Relaxed point defects in ZnGeP2 (I-42d)

Each is one defect in a periodic cell, named by the atoms that it adds and removes. Nearby atoms may have rearranged, and its site needn't be the most stable one. Unless it was free, the lattice is the bulk crystal's, which may come from another functional.

One interstitial Ge atom (Ge13P24Zn12, charge +1, atomic moments summing to 0.5 μB), loosely relaxed in r2SCAN+rVV10:
49
Lattice="2.7152 -8.1455 -5.3483 2.7152 8.1455 -5.3483 8.1455 -2.7152 5.3483" pbc="T T T"
Zn 5.48 -2.501 -7.761
P 4.19 1.241 -6.82
P 4.015 -4.124 -6.646
P 6.909 -1.259 -6.581
Ge 5.427 -5.452 -5.352
Ge 10.821 -0.01 -5.354
Zn 8.12 2.698 -5.378
Zn 8.159 -2.736 -5.282
Ge 5.442 0.001 -5.312
P 4.08 -6.804 -4.044
P 6.742 -4.08 -4.011
P 12.169 -4.084 -4.005
P 4.075 -1.359 -4.024
P 9.489 -1.328 -3.98
P 6.775 1.362 -3.992
P 4.139 4.051 -4.036
Zn 2.743 -5.401 -2.75
Ge 5.454 -8.117 -2.707
Zn 8.13 -5.426 -2.69
Ge 5.405 -2.723 -2.69
Ge 10.81 -2.725 -2.707
Zn 2.686 -0.019 -2.704
Zn 8.101 -0.026 -2.662
Ge 5.408 2.65 -2.662
Zn 8.098 5.408 -2.709
P 6.788 -6.797 -1.352
P 4.051 -4.063 -1.355
P 9.479 -4.062 -1.359
P 1.311 -1.375 -1.373
P 4.03 1.343 -1.351
P 9.479 1.383 -1.378
P 6.701 4.085 -1.379
P 9.428 -9.55 -1.311
P 6.758 -1.406 -1.343
Zn 10.916 -0.279 -0.251
Ge 2.701 -2.679 -0.068
Ge 8.034 2.75 -0.054
Zn 10.825 -5.399 -0.004
Ge 8.087 -2.777 -0.024
Zn 5.408 -0.027 -0.025
Zn 10.835 5.4 0.001
P 9.471 -6.793 1.3
P 6.747 -4.109 1.325
P 4.033 -1.366 1.315
P 9.442 -1.417 1.294
P 6.744 1.348 1.323
Ge 9.971 1.376 1.285
Ge 8.13 -5.447 2.621
Ge 8.054 -0.069 2.684

P in place of one Zn atom (Ge12P25Zn11, charge +1), relaxed in r2SCAN+rVV10:
48
Lattice="2.7152 -8.1455 -5.3483 2.7152 8.1455 -5.3483 8.1455 -2.7152 5.3483" pbc="T T T"
Zn 5.497 -2.695 -8.078
Ge 8.092 -0.055 -8.08
Zn 5.348 2.675 -8.09
P 4.061 -4.049 -6.75
P 6.771 -1.341 -6.676
P 4.059 1.354 -6.655
Ge 5.395 -5.427 -5.449
Zn 8.142 -2.734 -5.365
Ge 5.414 -0.003 -5.331
Zn 2.701 2.703 -5.28
Zn 8.151 2.728 -5.26
Ge 5.605 5.26 -5.335
P 3.957 -6.892 -4.167
P 6.727 -4.099 -4.061
P 12.297 -3.975 -4.099
P 4.064 -1.374 -4
P 9.467 -1.321 -4.026
P 6.771 1.335 -3.985
P 4.146 4.04 -4.002
Zn 8.125 -5.4 -2.703
Ge 5.433 -2.742 -2.692
Ge 10.875 -2.623 -2.72
Ge 5.444 2.684 -2.655
Zn 2.707 -0.031 -2.632
Zn 8.121 -0.018 -2.632
Ge 10.898 2.747 -2.602
P 6.647 -6.7 -1.423
P 4.148 -4.196 -1.406
P 9.525 -4.036 -1.397
P 6.77 -1.406 -1.316
P 4.079 1.352 -1.329
P 9.529 1.353 -1.325
P 6.801 4.049 -1.34
P 9.384 -9.322 -1.163
P 1.519 -1.494 -1.164
Ge 7.965 -7.966 -0.008
Zn 10.849 -5.416 -0.027
Ge 8.165 -2.721 0.001
Zn 5.449 0.007 0.02
Ge 8.179 2.719 -0.047
P 9.439 -6.733 1.331
P 6.828 1.397 1.347
P 6.837 -4.043 1.401
P 4.11 -1.384 1.366
P 9.465 -1.379 1.402
Ge 8.104 0.002 2.703
Zn 5.488 -2.67 2.762
P 8.139 -2.754 5.111

Zn in place of one P atom (Ge12P23Zn13, charge +1), loosely relaxed in r2SCAN+rVV10:
48
Lattice="2.7152 -8.1455 -5.3483 2.7152 8.1455 -5.3483 8.1455 -2.7152 5.3483" pbc="T T T"
Zn 5.482 -2.685 -8.051
Ge 8.053 -0.12 -7.844
Zn 5.214 2.841 -7.806
P 4.041 -3.988 -6.796
P 4.082 1.239 -6.642
P 6.783 -1.489 -6.532
Ge 5.308 -5.359 -5.467
Ge 5.449 -0.069 -5.276
Ge 10.836 -0.027 -5.296
Zn 2.735 2.7 -5.327
Zn 8.159 2.668 -5.316
Ge 5.452 5.421 -5.296
Zn 8.172 -2.833 -5.238
Zn 4.177 -6.794 -3.963
P 6.705 -4.161 -3.992
P 12.195 -4.078 -3.99
P 4.052 -1.382 -3.981
P 9.511 -1.391 -3.963
P 6.776 1.333 -3.979
P 4.105 4.06 -4.006
Zn 8.096 -5.496 -2.664
Ge 10.829 -2.755 -2.651
Ge 5.424 -2.738 -2.688
Zn 2.724 0.023 -2.671
Ge 5.441 2.708 -2.66
Zn 8.151 5.43 -2.653
Zn 8.132 -0.024 -2.638
P 9.504 -9.407 -1.355
P 6.774 -6.874 -1.296
P 4.099 -4.077 -1.312
P 9.441 -4.079 -1.338
P 1.403 -1.379 -1.314
P 6.736 -1.379 -1.315
P 9.534 1.349 -1.336
P 4.039 1.419 -1.34
P 6.81 4.045 -1.318
Zn 10.624 5.266 -0.214
Zn 10.85 -5.416 -0.028
Ge 8.12 -2.705 0
Zn 5.361 0.016 -0.001
Ge 8.16 2.683 -0.012
P 9.504 -6.796 1.32
P 6.8 -4.073 1.348
P 9.479 -1.365 1.337
P 6.777 1.361 1.302
P 4.025 -1.329 1.398
Ge 8.147 0.047 2.62
Ge 8.153 -5.421 2.69

Zn in place of one P atom (Ge12P23Zn13, charge -1), relaxed in r2SCAN+rVV10:
48
Lattice="2.7152 -8.1455 -5.3483 2.7152 8.1455 -5.3483 8.1455 -2.7152 5.3483" pbc="T T T"
Zn 5.469 -2.666 -8.068
Zn 5.237 2.7 -7.954
Ge 8.093 0.062 -7.947
P 4.118 -4.024 -6.748
P 6.831 -1.399 -6.636
P 4.048 1.255 -6.63
Ge 5.425 -5.402 -5.362
Zn 2.764 -2.703 -5.375
Zn 13.393 -2.668 -5.37
Zn 8.203 -2.721 -5.306
Ge 5.473 -0.052 -5.329
Zn 2.715 2.716 -5.333
Zn 4.054 -6.835 -4.086
P 12.173 -4.094 -4.053
P 6.823 -4.065 -4.018
P 4.1 -1.361 -3.985
P 9.573 -1.35 -3.996
P 6.804 1.348 -4.025
P 4.111 4.076 -4.038
Zn 8.123 -5.465 -2.663
Ge 10.86 -2.76 -2.68
Ge 5.46 -2.748 -2.701
Zn 8.166 -0.008 -2.674
Ge 5.46 2.716 -2.708
Zn 2.737 0.023 -2.649
P 9.461 -9.454 -1.424
P 4.085 -4.116 -1.389
P 4.099 1.437 -1.361
P 6.804 4.061 -1.355
P 6.837 -6.858 -1.286
P 9.49 -4.07 -1.336
P 6.779 -1.379 -1.338
P 1.337 -1.311 -1.285
P 9.521 1.384 -1.343
Ge 8.202 -8.139 0.019
Zn 5.469 -5.454 -0.016
Ge 2.72 -2.714 -0.027
Ge 8.152 -2.704 -0.006
Zn 5.388 -0.007 -0.019
Ge 8.115 2.693 -0.009
P 9.521 -6.746 1.347
P 6.798 -4.054 1.319
P 3.995 -1.331 1.323
P 9.488 -1.349 1.346
P 6.777 1.335 1.319
Zn 5.391 -2.694 2.616
Ge 8.156 -5.381 2.685
Ge 8.162 0.042 2.668

Zn in place of one Ge atom (Ge11P24Zn13, charge -2), relaxed in r2SCAN+rVV10:
48
Lattice="2.7152 -8.1455 -5.3483 2.7152 8.1455 -5.3483 8.1455 -2.7152 5.3483" pbc="T T T"
Zn 5.417 -0.008 -10.671
Zn 5.479 -2.709 -8.018
Ge 8.13 -0.056 -8.022
Zn 5.383 2.696 -8.006
P 4.079 -4.091 -6.685
P 6.788 -1.332 -6.696
P 4.062 1.325 -6.682
Zn 8.116 -2.695 -5.384
Zn 5.433 -0.002 -5.359
Zn 2.742 2.694 -5.377
Ge 5.437 -5.439 -5.349
Zn 2.734 -2.698 -5.321
Ge 10.833 0.004 -5.344
Zn 8.134 2.68 -5.3
Ge 5.438 5.406 -5.349
P 4.092 -6.79 -4.004
P 6.761 -4.065 -4.009
P 12.183 -4.067 -3.977
P 4.102 -1.36 -4.016
P 9.481 -1.352 -4.024
P 6.761 1.344 -4.005
P 4.101 4.05 -4.014
Zn 8.142 -5.422 -2.673
Ge 5.37 -2.719 -2.691
Ge 10.855 -2.651 -2.665
Zn 2.736 -0.049 -2.681
Zn 8.131 0.039 -2.677
Ge 5.488 2.703 -2.696
Ge 10.859 2.71 -2.67
P 6.778 -6.816 -1.353
P 6.787 -1.4 -1.355
P 4.079 1.387 -1.356
P 9.5 -9.477 -1.33
P 4.075 -4.092 -1.323
P 9.513 -4.047 -1.343
P 1.35 -1.383 -1.315
P 9.509 1.377 -1.313
P 6.787 4.065 -1.315
Ge 8.152 -2.713 -0.006
Zn 5.44 -0.003 -0.03
Ge 8.155 2.734 0
P 9.476 -6.782 1.322
P 6.815 -4.071 1.334
P 4.077 -1.36 1.314
P 9.497 -1.361 1.344
P 6.807 1.36 1.328
Zn 5.432 -2.718 2.674
Ge 8.153 0 2.67

Zn in place of one Ge atom (Ge11P24Zn13, charge -1, atomic moments summing to 0.6 μB), relaxed in r2SCAN+rVV10:
48
Lattice="2.7152 -8.1455 -5.3483 2.7152 8.1455 -5.3483 8.1455 -2.7152 5.3483" pbc="T T T"
Zn 5.422 -0.004 -10.678
Zn 5.461 -2.719 -8.029
Ge 8.135 -0.042 -8.025
Zn 5.395 2.704 -8.024
P 4.077 -4.087 -6.69
P 6.766 -1.328 -6.722
P 4.085 1.324 -6.708
Ge 5.438 -5.436 -5.354
Zn 8.102 -2.685 -5.37
Zn 2.749 2.682 -5.359
Zn 2.729 -2.703 -5.323
Zn 5.43 -0.007 -5.311
Ge 10.838 0.002 -5.348
Zn 8.142 2.685 -5.299
Ge 5.443 5.41 -5.343
P 4.095 -6.787 -4.016
P 6.759 -4.06 -4.013
P 12.191 -4.067 -3.993
P 4.094 -1.372 -4.016
P 9.481 -1.346 -4.028
P 6.764 1.36 -4.008
P 4.108 4.046 -4.018
Zn 8.14 -5.423 -2.675
Ge 5.372 -2.72 -2.675
Ge 10.854 -2.669 -2.667
Zn 2.733 -0.05 -2.674
Zn 8.13 0.034 -2.673
Ge 5.483 2.708 -2.676
Ge 10.861 2.709 -2.662
P 6.778 -6.81 -1.353
P 6.79 -1.396 -1.355
P 4.079 1.382 -1.358
P 9.503 -9.481 -1.335
P 4.073 -4.096 -1.324
P 9.507 -4.049 -1.346
P 1.355 -1.385 -1.314
P 9.507 1.369 -1.317
P 6.789 4.078 -1.315
Ge 8.152 -2.715 0.001
Zn 5.438 -0.004 -0.028
Ge 8.148 2.729 0.013
P 9.472 -6.778 1.318
P 6.815 -4.072 1.336
P 4.08 -1.359 1.316
P 9.5 -1.365 1.343
P 6.802 1.355 1.33
Zn 5.434 -2.715 2.674
Ge 8.153 0 2.674

Ge in place of one Zn atom (Ge13P24Zn11, charge +2), relaxed in r2SCAN+rVV10:
48
Lattice="2.7152 -8.1455 -5.3483 2.7152 8.1455 -5.3483 8.1455 -2.7152 5.3483" pbc="T T T"
Ge 5.429 0.001 -10.693
Zn 5.472 -2.724 -8.01
Ge 8.144 -0.048 -7.998
Zn 5.381 2.737 -8.01
P 4.065 -4.075 -6.693
P 6.776 -1.351 -6.657
P 4.079 1.342 -6.674
Ge 5.447 -5.412 -5.405
Zn 2.725 2.722 -5.352
Zn 8.127 -2.748 -5.332
Ge 5.422 0.002 -5.333
Ge 10.826 0.01 -5.307
Ge 5.449 5.42 -5.304
P 4.081 -6.77 -4.005
P 6.742 -4.096 -3.992
P 12.203 -4.08 -4
P 4.074 -1.359 -4.006
P 9.495 -1.368 -4.011
P 6.774 1.361 -4.02
P 4.088 4.069 -4.009
Zn 8.15 -5.429 -2.682
Ge 5.42 -2.706 -2.677
Ge 10.848 -2.67 -2.658
Zn 2.73 0.036 -2.69
Zn 8.123 -0.002 -2.683
Ge 5.437 2.706 -2.689
Ge 10.802 2.71 -2.707
Zn 8.134 5.381 -2.684
P 6.792 -6.813 -1.356
P 9.509 -4.059 -1.356
P 4.053 -4.041 -1.351
P 9.504 1.355 -1.35
P 9.499 -9.485 -1.348
P 1.357 -1.371 -1.348
P 6.781 -1.374 -1.34
P 4.087 1.37 -1.341
P 6.773 4.047 -1.332
Ge 8.141 2.692 -0.051
Zn 5.417 -5.433 -0.019
Zn 10.858 -5.414 -0.007
Ge 8.151 -2.709 -0.028
Zn 5.449 0.01 0.003
P 9.481 -6.765 1.333
P 6.797 -4.063 1.301
P 9.498 -1.363 1.314
P 6.821 1.366 1.347
P 4.076 -1.346 1.352
Ge 8.199 0.007 2.639

Ge in place of one Zn atom (Ge13P24Zn11, charge +1, atomic moments summing to 0.5 μB), relaxed in r2SCAN+rVV10:
48
Lattice="2.7152 -8.1455 -5.3483 2.7152 8.1455 -5.3483 8.1455 -2.7152 5.3483" pbc="T T T"
Zn 5.474 -2.721 -8.015
Ge 8.138 -0.031 -8.028
Zn 5.386 2.706 -8.025
P 4.067 -4.075 -6.696
P 6.789 -1.34 -6.671
P 4.069 1.338 -6.664
Ge 5.424 -5.43 -5.392
Zn 8.135 -2.732 -5.337
Ge 5.43 -0.001 -5.336
Ge 10.795 0.069 -5.342
Zn 2.715 2.717 -5.334
Zn 8.142 2.706 -5.326
P 4.053 -6.808 -4.035
P 6.743 -4.088 -4.015
P 12.191 -4.069 -3.971
P 4.082 -1.363 -4.014
P 9.503 -1.347 -4.019
P 6.771 1.353 -3.996
P 4.102 4.071 -4.016
Zn 8.139 -5.418 -2.685
Ge 5.422 -2.723 -2.675
Ge 10.839 -2.673 -2.659
Zn 2.743 0.026 -2.698
Zn 8.139 -0.003 -2.663
Ge 5.433 2.714 -2.679
Ge 10.859 2.711 -2.678
Zn 8.143 5.421 -2.669
P 6.741 -6.767 -1.365
P 4.104 -4.115 -1.356
P 1.479 -1.45 -1.351
P 9.425 -9.389 -1.338
P 9.494 -4.047 -1.345
P 6.777 -1.379 -1.334
P 4.08 1.374 -1.34
P 9.513 1.374 -1.333
P 6.784 4.059 -1.334
Zn 10.854 -5.415 -0.012
Ge 2.789 -2.78 0.005
Ge 8.132 -2.715 -0.003
Zn 5.438 0.004 -0.001
Ge 8.145 2.713 -0.027
P 9.481 -6.775 1.33
P 4.074 -1.361 1.337
P 9.477 -1.36 1.343
P 6.807 1.373 1.335
P 6.805 -4.069 1.354
Ge 8.157 0.023 2.655
Ge 8.122 -2.755 5.243

P in place of one Ge atom (Ge23P49Zn24, charge +1), relaxed in r2SCAN+rVV10:
96
Lattice="-8.1455 -8.1455 -5.3483 8.1455 -8.1455 -5.3483 5.4303 -5.4303 10.6967" pbc="T T T"
P 1.37 -14.932 -9.367
Zn 0.029 -13.585 -8
P -4.057 -12.207 -6.678
P 1.368 -12.189 -6.68
P 1.301 -17.571 -6.62
P 0.003 -16.291 -5.351
Zn 2.717 -13.587 -5.369
Ge 5.422 -10.874 -5.357
Ge 0.011 -10.84 -5.35
Zn -2.701 -13.573 -5.321
Ge -5.425 -10.862 -5.338
Zn -2.722 -8.137 -5.326
P 1.281 -14.996 -4.078
P 4.106 -17.648 -4.019
P -1.331 -12.201 -4.014
P 4.082 -12.233 -4.008
P -4.109 -9.499 -3.986
P 1.348 -9.478 -4.018
P 6.77 -9.515 -4.017
P -1.329 -6.773 -4.017
P 4.117 -6.777 -3.985
Zn 2.715 -16.313 -2.695
Ge -0.026 -13.585 -2.684
Ge 5.432 -13.585 -2.675
Zn -2.713 -10.853 -2.671
Zn 2.713 -10.853 -2.692
Ge 5.443 -8.173 -2.663
Ge -5.438 -8.111 -2.662
Ge 0.005 -8.127 -2.672
Zn -2.706 -5.419 -2.685
Zn 2.718 -5.424 -2.666
Zn 8.123 -10.853 -2.648
P 4.063 -14.928 -1.355
P 1.368 -12.256 -1.371
P 4.079 -20.346 -1.341
P 1.37 -17.656 -1.324
P -1.363 -14.913 -1.332
P 6.785 -12.248 -1.33
P -1.346 -9.48 -1.347
P 4.063 -9.483 -1.337
P 6.85 -6.864 -1.271
P -4.057 -6.799 -1.341
P 1.358 -6.79 -1.329
P -1.349 -4.054 -1.338
Ge 2.735 -19.007 0.009
Zn 0.006 -16.278 0.013
Zn 5.422 -16.306 0.002
Ge -2.723 -13.563 0.008
Ge 2.733 -13.571 -0.011
Ge 8.145 -13.588 0.002
Zn 0.01 -10.87 -0.024
Zn 10.857 -10.858 0.027
Zn 5.435 -10.848 -0.019
Ge -2.699 -8.146 -0.006
Ge 2.706 -8.139 -0.001
Zn 0.005 -5.413 0.019
P 1.394 -14.92 1.336
P 6.799 -14.939 1.336
P -1.364 -12.216 1.327
P 4.075 -12.208 1.336
P 9.491 -12.231 1.337
P 1.379 -9.514 1.328
P 6.87 -9.44 1.271
P -1.37 -6.787 1.336
P 4.045 -6.778 1.331
P 4.062 -17.664 1.369
P 1.376 -4.048 1.365
Zn 5.439 -8.119 2.65
Ge 2.72 -16.284 2.684
Ge 8.156 -16.288 2.666
Zn 0.005 -13.573 2.671
Zn 5.438 -13.575 2.681
Zn 10.872 -13.585 2.677
Ge -2.703 -10.865 2.672
Ge 2.721 -10.864 2.673
Ge 8.188 -10.843 2.666
Zn 0.005 -8.15 2.666
Ge 2.716 -5.42 2.684
P 4.066 -14.938 4.022
P 9.504 -14.948 4.01
P 1.362 -12.201 4.013
P 6.805 -12.172 3.991
P -1.358 -9.518 4.004
P 4.099 -9.518 3.979
P 1.361 -6.772 4.005
P 4.066 -4.072 4.01
Zn 8.165 -13.552 5.349
Ge 0.002 -10.855 5.34
Ge 5.442 -10.849 5.342
Zn 2.73 -8.152 5.327
P 1.347 -9.503 6.673
P 6.778 -9.499 6.686
P 4.092 -6.794 6.679
Ge 5.438 -8.141 8.024
P 6.802 -6.81 9.357
Zn 5.434 -5.441 10.688
